Relaxed point defects in Tb3InSe6 (Pnnm)

Each is one defect in a periodic cell, named by the atoms that it adds and removes. Nearby atoms may have rearranged, and its site needn't be the most stable one. Unless it was free, the lattice is the bulk crystal's, which may come from another functional.

In in place of one Se atom (In13Se71Tb36, charge +2, atomic moments summing to 0.7 μB), loosely relaxed in r2SCAN:
120
Lattice="0 0 12.0385 14.1 0 0 0 17.33 0" pbc="T T T"
Tb 3.247 1.846 0.038
Se 12.601 2.077 0.012
Tb 9.887 2.596 0.025
Se 1.58 4.416 0.002
Se 2.718 8.336 0.016
In 0.01 8.71 0.023
Se 11.401 9.053 0.015
Se 5.7 10.168 0.004
Se 2.569 12.379 0.005
Tb 7.608 12.505 0.013
Se 12.513 12.957 0.007
Se 1.581 15.303 0.021
Tb 6.471 4.993 0.091
Se 7.368 15.452 0.057
Se 9.703 0.394 1.931
Se 4.513 3.676 1.937
Se 4.397 17.047 1.933
Tb 13.555 3.93 2.033
Se 8.602 4.222 1.967
Tb 2.643 6.169 2.019
Tb 10.585 6.867 2.024
Se 13.805 6.867 2.015
In 7.056 8.689 2.032
Se 0.307 10.505 2.03
Tb 3.53 10.525 2.014
Se 8.646 10.697 2.024
Tb 11.464 11.202 2.023
Se 5.457 13.04 2.014
Tb 0.556 13.451 2.017
Se 9.623 13.609 2.016
Se 12.722 15.84 2.016
Se 1.312 1.518 2.066
Se 5.448 6.683 2.099
In 7.073 17.185 2.101
Se 6.746 1.814 3.953
Tb 3.516 1.877 4.011
Se 12.511 2.058 4.026
Tb 9.706 2.54 4.018
Se 1.616 4.399 4.02
Tb 6.5 4.766 4.021
Se 11.519 4.975 4.008
Se 8.417 7.123 4.014
Se 2.71 8.325 4.032
In 0.001 8.669 4.028
Se 11.39 9.021 4.025
Se 5.699 10.183 4.023
Se 2.568 12.39 4.015
Tb 7.607 12.517 4.023
Se 12.519 12.966 4.02
Tb 4.39 14.792 4.008
Se 1.582 15.322 4.007
Tb 10.585 15.442 4.02
In 14.072 0.004 4.062
Se 7.36 15.466 4.056
In 7.04 0.05 5.97
Se 9.755 0.344 5.998
Se 1.355 1.537 6.025
Se 4.485 3.697 6.032
Tb 13.551 3.913 6.032
Se 8.64 4.265 6.028
Tb 2.664 6.161 6.037
Se 5.49 6.612 6.034
Tb 10.571 6.822 6.04
Se 13.798 6.849 6.04
In 7.046 8.654 6.007
Se 0.303 10.498 6.019
Tb 3.526 10.527 6.02
Se 8.639 10.669 6.03
Tb 11.462 11.189 6.019
Se 5.442 13.034 6.016
Tb 0.567 13.448 6.018
Se 9.635 13.584 6.013
Se 12.743 15.807 6.019
Se 4.347 16.976 6.005
Se 7.372 15.429 7.899
In 14.07 0 8.001
Tb 3.521 1.784 8.016
Se 6.75 1.793 8.008
Se 12.52 2.06 8.018
Tb 9.701 2.471 8.017
Tb 6.492 4.751 8.007
Se 2.713 8.339 8.03
In 0.003 8.697 8.024
Se 11.387 9.04 8.028
Se 5.698 10.174 8.025
Se 2.568 12.383 8.032
Tb 7.607 12.498 8.025
Se 12.515 12.959 8.028
Tb 4.372 14.789 8.019
Se 1.571 15.309 8.025
Tb 10.604 15.447 8.021
Se 1.64 4.397 8.066
Se 11.483 4.971 8.091
Se 8.419 7.101 8.084
In 7.14 16.948 9.93
Se 1.316 1.518 10
Tb 13.55 3.929 10.021
Tb 2.596 6.23 10.047
Se 5.429 6.613 10.006
Se 13.798 6.887 10.04
Tb 10.632 6.957 10.041
In 7.025 8.657 10.002
Se 0.302 10.498 10.039
Tb 3.536 10.531 10.037
Se 8.631 10.68 10.038
Tb 11.45 11.211 10.034
Se 5.476 13.055 10.029
Tb 0.566 13.443 10.036
Se 9.605 13.619 10.027
Se 12.756 15.799 10.033
Se 4.32 16.958 10.049
Se 9.818 0.346 10.052
Se 4.547 3.569 10.121
Se 8.5 4.101 10.107
In 6.669 2.03 11.243
Se 11.542 5.014 12.027
Se 8.426 7.183 12.036
Tb 4.382 14.776 12.026
Tb 10.595 15.443 12.035
In 14.048 17.283 12.029

In in place of one Tb atom (In13Se72Tb35, charge -2), relaxed in r2SCAN:
120
Lattice="0 0 12.0385 14.1 0 0 0 17.33 0" pbc="T T T"
Se 6.88 1.839 -0.001
Se 12.533 2.031 -0.001
Se 11.529 4.97 0.001
Se 8.418 7.142 0.003
Se 2.717 8.328 0.001
In 0.006 8.657 0.001
Se 11.385 9.028 0.001
Se 5.699 10.205 0.001
Se 2.576 12.381 0.001
Tb 7.602 12.58 0.003
Se 12.511 12.952 0.002
Se 1.581 15.29 0.002
Se 7.357 15.513 0
Tb 10.602 15.525 0
In 7.012 0.011 2
Se 9.757 0.349 2.02
Tb 13.533 3.888 2.018
Se 8.645 4.297 2.007
Tb 2.663 6.119 2.002
Se 5.492 6.653 1.993
Tb 10.568 6.825 2.008
Se 13.785 6.866 2.023
In 7.057 8.68 1.996
Se 0.293 10.49 2.004
Tb 3.541 10.515 2.004
Se 8.629 10.717 2.007
Tb 11.447 11.195 2.003
Se 5.462 13.034 2.007
Tb 0.553 13.451 2.011
Se 9.632 13.628 1.995
Se 12.742 15.819 2.003
Se 1.274 1.5 2.118
Se 4.494 3.789 2.095
Se 4.352 16.869 2.103
In 14.09 0.03 3.999
Tb 3.528 1.843 3.983
Se 6.742 1.818 4.019
Tb 9.675 2.527 4.017
Se 1.564 4.396 4.023
Tb 6.474 4.789 4.006
Se 11.517 4.981 4.01
Se 8.404 7.159 4.018
Se 2.708 8.312 4.008
In 14.094 8.674 4.014
Se 11.375 9.035 4.015
Se 5.695 10.188 4.016
Se 2.566 12.353 4.017
Tb 7.608 12.572 4.013
Se 12.505 12.939 4.012
Tb 4.382 14.787 4.021
Se 1.553 15.281 4.036
Se 7.384 15.506 4.009
Tb 10.585 15.502 4.008
Se 12.457 2.049 4.058
Se 9.747 0.351 6.017
Se 1.354 1.521 6.017
Se 4.463 3.707 6.019
Tb 13.522 3.896 6.019
Se 8.632 4.291 6.016
Tb 2.647 6.134 6.021
Se 5.462 6.637 6.016
Tb 10.561 6.827 6.021
Se 13.791 6.857 6.02
In 7.049 8.667 6.024
Se 0.288 10.488 6.02
Tb 3.538 10.5 6.022
Se 8.619 10.711 6.023
Tb 11.436 11.191 6.019
Se 5.477 13.033 6.021
Tb 0.546 13.435 6.02
Se 9.634 13.615 6.017
Se 12.732 15.809 6.021
Se 4.334 16.96 6.02
In 7.042 17.306 6.017
In 14.09 0.03 8.034
Tb 3.524 1.84 8.047
Se 6.74 1.816 8.019
Se 12.457 2.051 7.984
Tb 9.674 2.527 8.02
Se 1.564 4.393 8.015
Tb 6.472 4.789 8.03
Se 11.517 4.983 8.026
Se 8.404 7.159 8.023
Se 2.711 8.31 8.03
In 14.098 8.673 8.026
Se 11.377 9.034 8.027
Se 5.696 10.187 8.026
Se 2.565 12.353 8.024
Tb 7.607 12.573 8.03
Se 12.506 12.937 8.028
Tb 4.385 14.79 8.015
Se 1.554 15.28 8.007
Se 7.384 15.506 8.025
Tb 10.586 15.501 8.031
Se 1.278 1.498 9.918
Se 4.494 3.79 9.937
Se 4.352 16.871 9.939
In 7.011 0.011 10.037
Se 9.756 0.348 10.011
Tb 13.533 3.888 10.019
Se 8.644 4.297 10.027
Tb 2.663 6.121 10.036
Se 5.492 6.656 10.042
Tb 10.567 6.823 10.035
Se 13.785 6.866 10.016
Se 0.293 10.49 10.037
Tb 3.54 10.514 10.033
Se 8.628 10.718 10.04
Tb 11.447 11.194 10.037
Se 5.461 13.033 10.034
Tb 0.552 13.451 10.03
Se 9.631 13.627 10.038
Se 12.741 15.818 10.036
In 7.06 8.679 10.057
In 0.139 0.086 12.036
In 3.504 1.859 12.034
Tb 9.716 2.524 12.037
Se 1.522 4.463 12.037
Tb 6.472 4.75 12.036
Tb 4.409 14.845 12.036

In in place of one Tb atom (In13Se72Tb35, charge -1, atomic moments summing to 0.7 μB), relaxed in r2SCAN:
120
Lattice="0 0 12.0385 14.1 0 0 0 17.33 0" pbc="T T T"
In 3.234 2.085 0
Se 1.519 4.462 0
Se 11.534 4.97 0.001
Se 8.408 7.139 0.002
Se 2.717 8.32 0
In 14.098 8.669 0.001
Se 11.38 9.023 0.001
Se 5.692 10.186 0.001
Se 2.575 12.387 0.001
Tb 7.594 12.567 0.002
Se 12.507 12.946 0.001
Se 1.575 15.295 0.001
Tb 10.574 15.499 0
In 7.018 0.016 1.992
Se 9.769 0.342 2.02
Se 4.478 3.743 2.009
Tb 13.527 3.9 2.024
Se 8.656 4.292 2.011
Tb 2.665 6.152 2.017
Se 5.487 6.623 2.002
Tb 10.563 6.821 2.008
Se 13.795 6.864 2.015
In 7.05 8.667 2.016
Se 0.297 10.491 2.006
Tb 3.539 10.525 2.004
Se 8.622 10.707 2.008
Tb 11.442 11.191 2.004
Se 5.458 13.042 2.002
Tb 0.554 13.444 2.007
Se 9.622 13.618 1.999
Se 12.738 15.807 2.003
Se 1.299 1.508 2.066
Se 4.348 16.919 2.065
In 14.088 0.002 4.022
Tb 3.534 1.835 3.983
Se 6.753 1.823 4.016
Se 12.505 2.046 4.039
Tb 9.696 2.515 4.013
Se 1.588 4.398 4.015
Tb 6.496 4.771 4.01
Se 11.528 4.968 4.015
Se 8.407 7.149 4.019
Se 2.717 8.319 4.014
In 14.098 8.676 4.012
Se 11.379 9.027 4.014
Se 5.696 10.186 4.015
Se 2.569 12.367 4.015
Tb 7.601 12.567 4.013
Se 12.503 12.944 4.011
Tb 4.396 14.811 4.005
Se 1.563 15.284 4.026
Se 7.377 15.513 4.008
Tb 10.568 15.492 4.006
Se 9.76 0.354 6.017
Se 1.368 1.523 6.017
Se 4.474 3.703 6.02
Tb 13.547 3.902 6.019
Se 8.645 4.282 6.017
Tb 2.658 6.143 6.021
Se 5.476 6.623 6.016
Tb 10.566 6.825 6.021
Se 13.798 6.859 6.019
In 7.048 8.666 6.031
Se 0.295 10.486 6.02
Tb 3.541 10.517 6.02
Se 8.619 10.708 6.023
Tb 11.438 11.191 6.019
Se 5.469 13.047 6.02
Tb 0.55 13.432 6.019
Se 9.626 13.615 6.016
Se 12.736 15.807 6.02
Se 4.336 16.971 6.02
In 7.046 17.314 6.016
In 14.089 0.003 8.013
Se 6.753 1.822 8.02
Se 12.505 2.047 7.999
Tb 9.696 2.516 8.028
Se 1.588 4.397 8.024
Tb 6.495 4.77 8.024
Se 11.528 4.969 8.023
Se 8.408 7.147 8.023
Se 2.717 8.318 8.024
In -0.001 8.676 8.027
Se 11.379 9.027 8.027
Se 5.695 10.187 8.027
Se 2.568 12.367 8.024
Tb 7.6 12.569 8.029
Se 12.504 12.943 8.028
Tb 4.396 14.811 8.028
Se 1.564 15.283 8.015
Se 7.379 15.513 8.025
Tb 10.568 15.491 8.032
Tb 3.534 1.833 8.051
In 7.019 0.016 10.042
Se 9.769 0.341 10.012
Se 1.302 1.507 9.972
Se 4.479 3.74 10.031
Tb 13.528 3.9 10.014
Se 8.655 4.292 10.022
Tb 2.665 6.153 10.023
Se 5.487 6.625 10.03
Tb 10.564 6.821 10.035
Se 13.796 6.863 10.024
In 7.051 8.667 10.042
Se 0.297 10.491 10.035
Tb 3.539 10.524 10.035
Se 8.622 10.708 10.038
Tb 11.442 11.19 10.035
Se 5.457 13.042 10.038
Tb 0.553 13.444 10.033
Se 9.622 13.618 10.034
Se 12.738 15.807 10.034
Se 4.35 16.918 9.973
In 0.018 0.009 12.037
Se 6.887 1.836 12.037
Se 12.536 2.045 12.036
Tb 9.715 2.517 12.037
Tb 6.495 4.744 12.036
Tb 4.403 14.861 12.036
Se 7.365 15.513 12.036
